Relaxed crystal structures

BeB2C2 (Pmmn), relaxed in PBE:
{"group": "Pmmn", "origin": 2, "cell": {"a": 6.135, "b": 5.432, "c": 4.699}, "sites": [["Be", "4f", 0.4531, 0.25, 0.3169], ["C", "2a", 0.25, 0.25, 0.6441], ["B", "2a", 0.25, 0.25, -0.0216], ["B", "4e", 0.25, -0.0017, 0.4914], ["C", "4e", 0.25, 0.0069, 0.1599], ["C", "2b", 0.25, 0.75, 0.6655], ["B", "2b", 0.25, 0.75, 1.0002]]}

V4B5C (Cmcm), relaxed in PBE:
{"group": "Cmcm", "cell": {"a": 3.019, "b": 37.202, "c": 2.975}, "sites": [["V", "4c", 0, 0.0347, 0.25], ["V", "4c", 0, 0.8954, 0.25], ["V", "4c", 0, 0.1707, 0.25], ["V", "4c", 0, 0.2767, 0.25], ["B", "4c", 0, 0.4883, 0.25], ["B", "4c", 0, 0.4418, 0.25], ["B", "4c", 0, 0.5815, 0.25], ["B", "4c", 0, 0.6281, 0.25], ["B", "4c", 0, 0.3462, 0.25], ["C", "4c", 0, 0.223, 0.25]]}

V3B4C (R-3m), relaxed in PBE:
{"group": "R-3m", "cell": {"a": 2.972, "c": 25.543}, "sites": [["V", "3a", 0, 0, 0], ["V", "6c", 0, 0, 0.12], ["B", "6c", 0, 0, 0.3927], ["B", "6c", 0, 0, 0.7264], ["C", "3b", 0, 0, 0.5]]}

Ta3B4C (R-3m), relaxed in PBE:
{"group": "R-3m", "cell": {"a": 3.1, "c": 27.968}, "sites": [["Ta", "3a", 0, 0, 0], ["Ta", "6c", 0, 0, 0.1183], ["B", "6c", 0, 0, 0.3926], ["B", "6c", 0, 0, 0.726], ["C", "3b", 0, 0, 0.5]]}
